Relaxed structures from a DFT study of B substituting for Si at the coincidence interface of C54 TiSi2(001) with Ti-terminated TiN(111)

They can include metastable forms and reference structures, such as a clean host or a free molecule. Learned potentials proposed many of the starting structures, and made any amorphous part.

A slab (N57Si84Ti118, net moment 9.1 μB), relaxed in r2SCAN with the first 59 atoms held:
259
Lattice="11.873 4.1324 0 2.3153 12.3972 0 0 0 33.44" pbc="T T F"
N 5.993 2.881 12.629
N 10.833 10.036 12.637
N 9.554 12.662 12.638
N 11.152 15.067 12.637
N 1.489 0.721 12.671
N 3.136 3.07 12.661
N 10.489 5.062 12.72
N 7.623 5.269 12.656
N 4.684 5.479 12.679
N 1.853 5.725 12.714
N 12.097 7.457 12.729
N 9.222 7.666 12.7
N 6.315 7.886 12.724
N 3.45 8.088 12.681
N 7.937 10.29 12.687
N 5.061 10.464 12.736
N 2.166 10.709 12.698
N 12.441 12.46 12.67
N 6.671 12.865 12.661
Ti 6.109 4.567 13.722
Ti 10.93 11.698 13.731
Ti 4.564 2.109 13.843
Ti 7.717 6.919 13.849
Ti 9.324 9.356 13.83
Ti 5.141 12.143 13.834
Ti 1.655 2.391 13.873
Ti 8.968 4.285 13.901
Ti 3.227 4.673 13.916
Ti 4.81 7.104 13.888
Ti 1.941 7.447 13.91
Ti 12.232 9.164 13.885
Ti 3.497 9.743 13.884
Ti 8.077 11.992 13.892
Ti 2.341 12.381 13.874
Ti 12.467 14.15 13.855
Ti 9.672 14.332 13.866
Ti 10.572 6.721 13.986
Ti 6.492 9.552 13.988
Si 6.182 6.657 16.047
Si 10.833 9.557 16.049
Si 13.532 13.508 16.039
Si 8.488 13.602 16.032
Si 1.203 1.204 16.094
Si 3.486 2.709 16.054
Si 8.522 5.519 16.061
Si 8.543 10.79 16.062
Si 3.856 11.013 16.078
Si 10.798 15.091 16.07
Ti 6.071 3.892 16.218
Si 3.765 5.577 16.19
Si 1.316 6.602 16.196
Ti 10.915 12.4 16.217
Ti 1.279 3.96 16.28
Ti 10.782 3.991 16.3
Ti 3.899 8.213 16.301
Ti 8.494 8.15 16.286
Ti 6.212 12.269 16.264
Si 6.184 9.599 16.443
Si 10.831 6.714 16.457
Ti 4.488 2.155 6.504
Ti 1.608 2.373 6.51
Ti 8.991 4.333 6.507
Ti 6.106 4.551 6.503
Ti 3.222 4.767 6.507
Ti 10.603 6.722 6.513
Ti 7.722 6.941 6.51
Ti 4.84 7.161 6.512
Ti 1.958 7.377 6.51
Ti 12.215 9.114 6.511
Ti 9.335 9.328 6.511
Ti 6.455 9.548 6.514
Ti 3.575 9.77 6.515
Ti 10.95 11.723 6.502
Ti 8.069 11.939 6.505
Ti 5.189 12.158 6.512
Ti 2.312 12.38 6.511
Ti 12.569 14.12 6.505
Ti 9.687 14.336 6.499
N 2.988 1.429 7.669
N 7.487 3.607 7.662
N 4.602 3.824 7.663
N 1.723 4.041 7.671
N 11.983 5.781 7.675
N 9.105 5.998 7.674
N 6.219 6.217 7.67
N 3.337 6.436 7.67
N 10.717 8.386 7.674
N 7.835 8.604 7.674
N 4.955 8.823 7.676
N 2.077 9.044 7.673
N 12.332 10.782 7.669
N 9.449 10.995 7.667
N 6.569 11.213 7.671
N 3.691 11.435 7.677
N 11.066 13.393 7.661
N 8.183 13.608 7.662
N 12.685 15.787 7.67
Ti 1.488 0.704 8.904
Ti 5.984 2.88 8.884
Ti 3.102 3.097 8.897
Ti 10.485 5.057 8.91
Ti 7.602 5.276 8.893
Ti 4.717 5.49 8.892
Ti 1.841 5.707 8.904
Ti 12.099 7.447 8.909
Ti 9.216 7.665 8.908
Ti 6.334 7.882 8.91
Ti 3.455 8.1 8.91
Ti 10.832 10.054 8.895
Ti 7.947 10.27 8.903
Ti 5.069 10.488 8.909
Ti 2.19 10.711 8.903
Ti 12.447 12.45 8.89
Ti 9.564 12.664 8.885
Ti 6.682 12.879 8.895
Ti 11.184 15.062 8.893
N 4.486 2.15 10.164
N 1.604 2.374 10.188
N 8.989 4.336 10.173
N 6.1 4.553 10.16
N 3.214 4.766 10.177
N 10.604 6.72 10.19
N 7.723 6.94 10.186
N 4.831 7.161 10.185
N 1.955 7.378 10.178
N 12.216 9.111 10.184
N 9.33 9.321 10.183
N 6.448 9.542 10.194
N 3.571 9.765 10.191
N 10.947 11.72 10.165
N 8.058 11.936 10.171
N 5.184 12.152 10.183
N 12.565 14.125 10.172
N 9.678 14.332 10.156
N 14.18 16.515 10.19
Ti 7.493 3.609 11.426
Ti 4.593 3.826 11.432
Ti 6.208 6.224 11.443
Ti 12.337 10.777 11.444
Ti 9.438 10.984 11.431
Ti 11.062 13.397 11.428
Ti 8.186 13.605 11.437
Ti 2.983 1.427 11.451
Ti 1.724 4.044 11.482
Ti 11.985 5.788 11.489
Ti 9.107 5.996 11.475
Ti 3.337 6.426 11.472
Ti 10.722 8.378 11.473
Ti 7.82 8.6 11.484
Ti 4.952 8.828 11.498
Ti 2.057 9.044 11.457
Ti 6.563 11.204 11.478
Ti 3.681 11.436 11.461
Ti 12.684 15.79 11.473
Ti 4.931 1.94 18.237
Ti 12.07 14.345 18.237
Si 7.369 3.344 18.294
Si 2.59 3.351 18.34
Si 4.871 4.685 18.309
Ti 7.31 6.073 18.319
Si 2.542 8.798 18.338
Ti 9.693 10.209 18.312
Si 2.58 11.59 18.326
Si 12.118 11.603 18.306
Si 4.855 12.962 18.309
Si 9.622 12.951 18.288
Si 9.637 4.721 18.384
Ti 2.557 6.073 18.389
Ti 12.089 6.053 18.427
Si 4.993 7.457 18.404
Si 9.683 7.468 18.428
Si 7.315 8.813 18.421
Si 12.008 8.812 18.392
Ti 4.904 10.231 18.41
Si 7.357 11.56 18.36
Si 4.994 3.319 20.443
Si 9.72 11.626 20.449
Si 7.242 12.961 20.447
Si 12.006 12.967 20.436
Ti 9.651 14.344 20.445
Si 0.163 0.52 20.523
Ti 2.573 1.943 20.486
Si 2.533 4.678 20.499
Si 7.272 4.663 20.471
Ti 4.94 6.047 20.496
Ti 9.694 6.063 20.527
Si 7.336 7.446 20.506
Si 2.589 7.471 20.491
Si 12.093 7.475 20.514
Si 4.907 8.807 20.504
Si 9.661 8.838 20.501
Ti 2.546 10.208 20.483
Ti 7.303 10.22 20.514
Ti 12.067 10.228 20.484
Si 4.959 11.632 20.509
Si 12.069 15.72 20.457
Si 1.352 2.625 22.626
Si 6.113 2.622 22.606
Ti 3.767 3.998 22.604
Ti 8.523 4.008 22.601
Si 1.403 5.387 22.626
Si 6.169 5.383 22.635
Si 8.464 6.743 22.61
Si 3.712 6.752 22.589
Ti 6.119 8.137 22.629
Ti 10.864 8.136 22.625
Si 3.767 9.535 22.597
Si 8.52 9.524 22.606
Si 6.068 10.893 22.638
Si 10.826 10.892 22.576
Ti 3.727 12.279 22.636
Ti 8.483 12.282 22.59
Ti 13.228 12.283 22.601
Si 6.139 13.656 22.603
Si 10.888 13.677 22.559
Si 13.191 15.031 22.629
Si 10.936 5.393 22.651
Si 3.755 2.615 24.733
Si 3.728 5.417 24.72
Si 8.49 5.406 24.734
Ti 3.742 8.139 24.716
Ti 8.478 8.131 24.731
Si 10.876 9.565 24.728
Si 3.757 10.858 24.739
Si 8.476 10.866 24.723
Ti 10.878 12.289 24.701
Si 8.546 13.645 24.74
Si 10.864 14.999 24.715
Si 1.409 1.274 24.757
Ti 1.365 4.002 24.809
Ti 6.132 3.996 24.826
Ti 10.909 4.013 24.84
Si 1.308 6.76 24.75
Si 6.053 6.76 24.77
Si 10.811 6.772 24.776
Si 6.178 9.529 24.775
Ti 6.115 12.288 24.804
Si 13.304 13.649 24.752
Ti 5.025 1.945 26.829
Si 11.875 8.852 26.847
Si 7.468 11.577 26.84
Si 2.753 3.246 26.886
Si 7.537 3.192 26.86
Si 4.749 4.825 26.861
Si 9.509 4.815 26.875
Ti 7.231 6.048 26.872
Ti 2.477 6.057 26.873
Ti 12.028 6.082 26.855
Si 4.856 7.521 26.931
Si 9.633 7.496 26.932
Si 2.611 8.756 26.921
Si 7.33 8.756 26.913
Ti 4.999 10.218 26.898
Ti 9.673 10.213 26.905
Si 2.737 11.461 26.872
Si 12.021 11.658 26.89
Si 9.723 12.924 26.905
Si 4.75 13.038 26.9
Ti 12.127 14.358 26.858

A slab (BN57Si83Ti118, net moment 9.8 μB), relaxed in r2SCAN with the first 59 atoms held:
259
Lattice="11.873 4.1324 0 2.3153 12.3972 0 0 0 33.44" pbc="T T F"
N 5.993 2.881 12.629
N 10.833 10.036 12.637
N 9.554 12.662 12.638
N 11.152 15.067 12.637
N 1.489 0.721 12.671
N 3.136 3.07 12.661
N 10.489 5.062 12.72
N 7.623 5.269 12.656
N 4.684 5.479 12.679
N 1.853 5.725 12.714
N 12.097 7.457 12.729
N 9.222 7.666 12.7
N 6.315 7.886 12.724
N 3.45 8.088 12.681
N 7.937 10.29 12.687
N 5.061 10.464 12.736
N 2.166 10.709 12.698
N 12.441 12.46 12.67
N 6.671 12.865 12.661
Ti 6.109 4.567 13.722
Ti 10.93 11.698 13.731
Ti 4.564 2.109 13.843
Ti 7.717 6.919 13.849
Ti 9.324 9.356 13.83
Ti 5.141 12.143 13.834
Ti 1.655 2.391 13.873
Ti 8.968 4.285 13.901
Ti 3.227 4.673 13.916
Ti 4.81 7.104 13.888
Ti 1.941 7.447 13.91
Ti 12.232 9.164 13.885
Ti 3.497 9.743 13.884
Ti 8.077 11.992 13.892
Ti 2.341 12.381 13.874
Ti 12.467 14.15 13.855
Ti 9.672 14.332 13.866
Ti 10.572 6.721 13.986
Ti 6.492 9.552 13.988
Si 6.182 6.657 16.047
Si 10.833 9.557 16.049
Si 13.532 13.508 16.039
Si 8.488 13.602 16.032
Si 1.203 1.204 16.094
Si 3.486 2.709 16.054
Si 8.522 5.519 16.061
Si 8.543 10.79 16.062
Si 3.856 11.013 16.078
Si 10.798 15.091 16.07
Ti 6.071 3.892 16.218
Si 3.765 5.577 16.19
Si 1.316 6.602 16.196
Ti 10.915 12.4 16.217
Ti 1.279 3.96 16.28
Ti 10.782 3.991 16.3
Ti 3.899 8.213 16.301
Ti 8.494 8.15 16.286
Ti 6.212 12.269 16.264
Si 6.184 9.599 16.443
Si 10.831 6.714 16.457
Ti 4.488 2.155 6.504
Ti 1.608 2.373 6.511
Ti 8.99 4.333 6.507
Ti 6.106 4.551 6.503
Ti 3.222 4.767 6.507
Ti 10.603 6.722 6.513
Ti 7.723 6.941 6.51
Ti 4.84 7.161 6.512
Ti 1.958 7.377 6.51
Ti 12.215 9.114 6.511
Ti 9.335 9.328 6.511
Ti 6.455 9.549 6.514
Ti 3.575 9.77 6.515
Ti 10.95 11.723 6.502
Ti 8.069 11.939 6.505
Ti 5.189 12.158 6.512
Ti 2.312 12.38 6.511
Ti 12.569 14.12 6.505
Ti 9.687 14.336 6.499
N 2.988 1.429 7.669
N 7.487 3.607 7.662
N 4.602 3.824 7.662
N 1.723 4.041 7.671
N 11.983 5.781 7.675
N 9.105 5.998 7.674
N 6.219 6.217 7.67
N 3.337 6.436 7.67
N 10.717 8.386 7.674
N 7.835 8.604 7.674
N 4.955 8.823 7.676
N 2.077 9.044 7.672
N 12.332 10.782 7.669
N 9.449 10.995 7.667
N 6.569 11.213 7.671
N 3.691 11.435 7.677
N 11.066 13.393 7.661
N 8.183 13.608 7.662
N 12.685 15.787 7.67
Ti 1.488 0.704 8.904
Ti 5.985 2.88 8.884
Ti 3.102 3.097 8.897
Ti 10.485 5.057 8.91
Ti 7.602 5.276 8.893
Ti 4.717 5.49 8.892
Ti 1.841 5.707 8.904
Ti 12.099 7.447 8.909
Ti 9.216 7.665 8.908
Ti 6.334 7.882 8.91
Ti 3.455 8.1 8.91
Ti 10.832 10.054 8.895
Ti 7.947 10.27 8.903
Ti 5.069 10.488 8.909
Ti 2.19 10.711 8.903
Ti 12.447 12.45 8.89
Ti 9.565 12.664 8.885
Ti 6.682 12.879 8.895
Ti 11.183 15.062 8.893
N 4.486 2.15 10.164
N 1.604 2.374 10.187
N 8.989 4.336 10.173
N 6.1 4.553 10.16
N 3.214 4.766 10.177
N 10.604 6.72 10.19
N 7.723 6.94 10.186
N 4.831 7.16 10.185
N 1.955 7.378 10.178
N 12.216 9.111 10.184
N 9.331 9.321 10.183
N 6.448 9.542 10.194
N 3.571 9.765 10.191
N 10.947 11.72 10.165
N 8.058 11.936 10.171
N 5.184 12.152 10.183
N 12.565 14.125 10.172
N 9.678 14.332 10.156
N 14.18 16.515 10.19
Ti 7.493 3.609 11.425
Ti 4.593 3.827 11.432
Ti 6.208 6.224 11.443
Ti 12.336 10.777 11.444
Ti 9.438 10.984 11.431
Ti 11.062 13.397 11.428
Ti 8.186 13.605 11.437
Ti 2.983 1.427 11.451
Ti 1.724 4.044 11.482
Ti 11.985 5.788 11.489
Ti 9.107 5.997 11.475
Ti 3.337 6.426 11.472
Ti 10.722 8.378 11.473
Ti 7.82 8.6 11.484
Ti 4.952 8.829 11.498
Ti 2.057 9.044 11.457
Ti 6.563 11.204 11.478
Ti 3.681 11.435 11.461
Ti 12.684 15.79 11.474
Ti 4.928 1.937 18.235
Ti 12.068 14.343 18.234
Si 7.368 3.339 18.295
Si 2.588 3.35 18.334
Si 4.875 4.689 18.304
Ti 7.314 6.075 18.319
Si 2.538 8.8 18.343
Ti 9.694 10.213 18.314
Si 2.578 11.583 18.331
Si 12.123 11.609 18.307
Si 4.853 12.956 18.306
Si 9.617 12.95 18.294
Si 9.639 4.719 18.383
Ti 2.559 6.078 18.384
Ti 12.089 6.051 18.423
Si 4.998 7.461 18.404
Si 9.684 7.473 18.428
Si 7.316 8.818 18.425
Si 12.011 8.817 18.388
Ti 4.904 10.23 18.414
Si 7.358 11.562 18.366
Si 5.002 3.319 20.428
Si 11.999 12.969 20.442
Si 0.168 0.519 20.516
Ti 2.58 1.941 20.475
Si 2.53 4.681 20.479
Si 7.273 4.663 20.463
Ti 4.935 6.053 20.489
Ti 9.688 6.064 20.522
Si 7.337 7.449 20.509
Si 2.59 7.471 20.491
Si 12.085 7.477 20.498
Si 4.899 8.808 20.516
Si 9.654 8.843 20.506
Ti 2.555 10.2 20.502
Ti 7.302 10.221 20.526
Ti 12.055 10.239 20.481
Si 4.963 11.629 20.521
Si 9.723 11.625 20.465
Si 7.238 12.957 20.453
Ti 9.656 14.34 20.457
Si 12.071 15.712 20.456
Si 1.352 2.611 22.585
Si 6.105 2.624 22.593
Ti 3.761 3.978 22.569
Ti 8.517 4.008 22.591
Si 1.397 5.405 22.572
Si 6.158 5.39 22.614
Si 10.924 5.385 22.634
Si 3.743 6.783 22.622
Si 8.479 6.761 22.62
Ti 10.879 8.148 22.617
Ti 6.121 8.154 22.63
Si 8.533 9.537 22.622
Si 10.826 10.899 22.623
Ti 3.712 12.264 22.637
Ti 8.475 12.281 22.597
Ti 13.233 12.288 22.599
Si 6.123 13.652 22.631
Si 10.88 13.662 22.608
Si 13.175 15.016 22.611
Si 3.77 9.513 22.664
Si 6.057 10.885 22.658
Si 3.676 5.353 24.614
Si 1.366 1.299 24.732
Ti 1.383 4.014 24.695
Si 8.492 5.408 24.73
Si 1.402 6.748 24.708
Si 6.203 6.786 24.694
Si 8.525 10.893 24.724
Si 8.446 13.678 24.725
Si 10.771 15.043 24.723
Si 3.68 2.626 24.772
Ti 6.071 4.024 24.787
Ti 10.855 4.001 24.801
Si 10.828 6.761 24.756
Ti 3.794 8.11 24.85
Ti 8.515 8.159 24.769
Si 6.171 9.507 24.829
Si 10.948 9.51 24.752
Si 3.716 10.893 24.774
Ti 6.091 12.272 24.836
Ti 10.883 12.284 24.828
Si 13.279 13.638 24.752
B 4.96 5.914 26.035
Ti 2.695 6.061 26.815
Ti 9.799 10.241 26.841
Ti 12.008 14.357 26.804
Ti 4.857 1.878 26.86
Si 7.423 3.348 26.894
Si 2.458 3.385 26.935
Si 9.515 4.815 26.873
Ti 7.227 6.105 26.866
Ti 11.998 6.058 26.896
Si 9.784 7.512 26.873
Si 12.15 8.784 26.9
Si 2.451 8.898 26.898
Ti 4.972 10.314 26.883
Si 7.514 11.387 26.867
Si 2.641 11.547 26.873
Si 12.305 11.49 26.851
Si 9.454 13.05 26.856
Si 4.684 13.069 26.859
Si 7.227 8.807 26.955
Si 5.257 4.392 27.344

A slab (BN57Si83Ti118, net moment 9.8 μB), relaxed in r2SCAN with the first 59 atoms held:
259
Lattice="11.873 4.1324 0 2.3153 12.3972 0 0 0 33.44" pbc="T T F"
N 5.993 2.881 12.629
N 10.833 10.036 12.637
N 9.554 12.662 12.638
N 11.152 15.067 12.637
N 1.489 0.721 12.671
N 3.136 3.07 12.661
N 10.489 5.062 12.72
N 7.623 5.269 12.656
N 4.684 5.479 12.679
N 1.853 5.725 12.714
N 12.097 7.457 12.729
N 9.222 7.666 12.7
N 6.315 7.886 12.724
N 3.45 8.088 12.681
N 7.937 10.29 12.687
N 5.061 10.464 12.736
N 2.166 10.709 12.698
N 12.441 12.46 12.67
N 6.671 12.865 12.661
Ti 6.109 4.567 13.722
Ti 10.93 11.698 13.731
Ti 4.564 2.109 13.843
Ti 7.717 6.919 13.849
Ti 9.324 9.356 13.83
Ti 5.141 12.143 13.834
Ti 1.655 2.391 13.873
Ti 8.968 4.285 13.901
Ti 3.227 4.673 13.916
Ti 4.81 7.104 13.888
Ti 1.941 7.447 13.91
Ti 12.232 9.164 13.885
Ti 3.497 9.743 13.884
Ti 8.077 11.992 13.892
Ti 2.341 12.381 13.874
Ti 12.467 14.15 13.855
Ti 9.672 14.332 13.866
Ti 10.572 6.721 13.986
Ti 6.492 9.552 13.988
Si 6.182 6.657 16.047
Si 10.833 9.557 16.049
Si 13.532 13.508 16.039
Si 8.488 13.602 16.032
Si 1.203 1.204 16.094
Si 3.486 2.709 16.054
Si 8.522 5.519 16.061
Si 8.543 10.79 16.062
Si 3.856 11.013 16.078
Si 10.798 15.091 16.07
Ti 6.071 3.892 16.218
Si 3.765 5.577 16.19
Si 1.316 6.602 16.196
Ti 10.915 12.4 16.217
Ti 1.279 3.96 16.28
Ti 10.782 3.991 16.3
Ti 3.899 8.213 16.301
Ti 8.494 8.15 16.286
Ti 6.212 12.269 16.264
Si 6.184 9.599 16.443
Si 10.831 6.714 16.457
Ti 4.488 2.155 6.504
Ti 1.608 2.373 6.51
Ti 8.991 4.333 6.507
Ti 6.106 4.551 6.503
Ti 3.222 4.767 6.507
Ti 10.603 6.722 6.513
Ti 7.722 6.941 6.51
Ti 4.84 7.161 6.512
Ti 1.958 7.377 6.51
Ti 12.215 9.114 6.511
Ti 9.335 9.328 6.511
Ti 6.455 9.548 6.514
Ti 3.575 9.77 6.515
Ti 10.95 11.723 6.502
Ti 8.069 11.939 6.505
Ti 5.189 12.158 6.512
Ti 2.312 12.38 6.511
Ti 12.569 14.12 6.505
Ti 9.687 14.336 6.499
N 2.988 1.429 7.669
N 7.487 3.607 7.662
N 4.602 3.824 7.662
N 1.723 4.041 7.671
N 11.983 5.781 7.675
N 9.105 5.998 7.674
N 6.219 6.217 7.67
N 3.337 6.436 7.67
N 10.717 8.386 7.674
N 7.835 8.604 7.674
N 4.955 8.823 7.676
N 2.077 9.044 7.672
N 12.332 10.782 7.669
N 9.449 10.995 7.667
N 6.569 11.213 7.671
N 3.691 11.435 7.677
N 11.066 13.393 7.661
N 8.183 13.608 7.662
N 12.685 15.787 7.67
Ti 1.488 0.704 8.904
Ti 5.984 2.88 8.884
Ti 3.102 3.097 8.897
Ti 10.485 5.057 8.91
Ti 7.602 5.276 8.893
Ti 4.717 5.49 8.892
Ti 1.841 5.707 8.904
Ti 12.099 7.447 8.909
Ti 9.216 7.665 8.908
Ti 6.334 7.882 8.91
Ti 3.455 8.1 8.91
Ti 10.832 10.054 8.895
Ti 7.947 10.27 8.903
Ti 5.069 10.488 8.909
Ti 2.19 10.711 8.903
Ti 12.447 12.45 8.89
Ti 9.565 12.664 8.885
Ti 6.682 12.879 8.895
Ti 11.183 15.062 8.893
N 4.486 2.151 10.164
N 1.604 2.374 10.187
N 8.989 4.336 10.173
N 6.1 4.553 10.16
N 3.214 4.766 10.177
N 10.604 6.72 10.19
N 7.723 6.94 10.186
N 4.831 7.161 10.185
N 1.955 7.378 10.178
N 12.216 9.111 10.184
N 9.33 9.321 10.183
N 6.448 9.542 10.194
N 3.571 9.765 10.191
N 10.947 11.72 10.165
N 8.058 11.936 10.171
N 5.184 12.152 10.183
N 12.565 14.125 10.172
N 9.678 14.332 10.156
N 14.18 16.515 10.19
Ti 7.493 3.609 11.425
Ti 4.593 3.827 11.432
Ti 6.208 6.224 11.443
Ti 12.336 10.778 11.444
Ti 9.438 10.984 11.431
Ti 11.062 13.396 11.428
Ti 8.186 13.605 11.437
Ti 2.983 1.427 11.451
Ti 1.724 4.044 11.482
Ti 11.985 5.788 11.489
Ti 9.107 5.996 11.475
Ti 3.337 6.426 11.472
Ti 10.722 8.378 11.472
Ti 7.82 8.6 11.484
Ti 4.953 8.828 11.498
Ti 2.057 9.044 11.457
Ti 6.563 11.204 11.478
Ti 3.681 11.436 11.461
Ti 12.684 15.79 11.473
Ti 4.928 1.942 18.228
Ti 12.072 14.345 18.24
Si 7.369 3.342 18.299
Si 2.59 3.353 18.338
Si 4.87 4.692 18.307
Ti 7.311 6.073 18.323
Si 2.541 8.795 18.339
Ti 9.695 10.207 18.307
Si 2.582 11.591 18.329
Si 12.123 11.602 18.31
Si 4.853 12.963 18.307
Si 9.623 12.954 18.289
Si 9.637 4.717 18.389
Ti 2.558 6.073 18.384
Ti 12.089 6.053 18.428
Si 4.992 7.458 18.409
Si 9.683 7.461 18.427
Si 7.316 8.811 18.42
Si 12.011 8.812 18.401
Ti 4.904 10.23 18.41
Si 7.356 11.56 18.351
Si 4.986 3.323 20.422
Si 9.731 11.619 20.441
Si 7.237 12.967 20.427
Si 12.008 12.966 20.443
Si 0.156 0.519 20.529
Ti 2.571 1.948 20.486
Si 2.533 4.682 20.492
Si 7.274 4.66 20.481
Ti 4.947 6.046 20.504
Ti 9.693 6.061 20.532
Si 2.595 7.465 20.488
Si 7.332 7.452 20.511
Si 12.096 7.473 20.52
Si 4.904 8.81 20.51
Si 9.681 8.828 20.49
Ti 2.543 10.205 20.484
Ti 7.305 10.225 20.5
Ti 12.067 10.231 20.501
Si 4.955 11.636 20.507
Ti 9.657 14.338 20.453
Si 12.071 15.72 20.47
Ti 8.478 12.286 22.536
Si 1.353 2.609 22.641
Si 6.117 2.679 22.575
Ti 3.772 3.987 22.59
Ti 8.522 4.014 22.616
Si 1.4 5.367 22.625
Si 3.714 6.735 22.592
Si 8.456 6.75 22.616
Ti 6.108 8.136 22.645
Ti 10.865 8.137 22.638
Si 3.764 9.546 22.603
Si 8.532 9.495 22.56
Si 6.066 10.88 22.631
Si 10.822 10.928 22.62
Ti 3.725 12.272 22.64
Ti 13.242 12.279 22.593
Si 10.891 13.643 22.597
Si 6.14 13.65 22.596
Si 13.183 15.018 22.638
Si 6.181 5.382 22.665
Si 10.937 5.402 22.674
Si 8.383 10.787 24.609
Si 8.49 13.717 24.625
Si 3.8 2.618 24.707
Si 3.8 5.365 24.726
Si 1.313 6.761 24.73
Ti 3.749 8.119 24.706
Ti 8.462 8.166 24.741
Si 10.846 9.577 24.718
Si 13.33 13.614 24.735
Si 10.944 14.999 24.696
Si 1.409 1.232 24.766
Ti 1.356 4 24.824
Si 8.561 5.482 24.764
Si 6.06 6.75 24.791
Si 10.782 6.766 24.844
Si 6.136 9.54 24.822
Si 3.71 10.893 24.776
Ti 6.178 12.263 24.783
Ti 6.235 3.967 24.897
Ti 10.861 4.02 24.862
Ti 10.778 12.327 24.861
B 8.344 12.195 26.087
Si 9.748 14.469 26.725
Ti 4.942 1.767 26.822
Si 2.792 3.182 26.848
Si 8.77 4.2 26.793
Ti 2.47 5.891 26.822
Ti 9.604 10.348 26.802
Si 4.808 4.732 26.865
Ti 12.197 6.242 26.857
Ti 7.277 6.264 26.941
Si 4.796 7.395 26.94
Si 11.769 8.943 26.865
Ti 4.797 10.121 26.925
Si 12.153 11.513 26.86
Si 2.727 11.758 26.919
Si 4.882 12.953 26.883
Ti 12.294 14.305 26.861
Si 9.638 7.561 26.983
Si 2.571 8.511 26.954
Si 7.385 8.917 26.96
Si 6.899 11.513 27.328
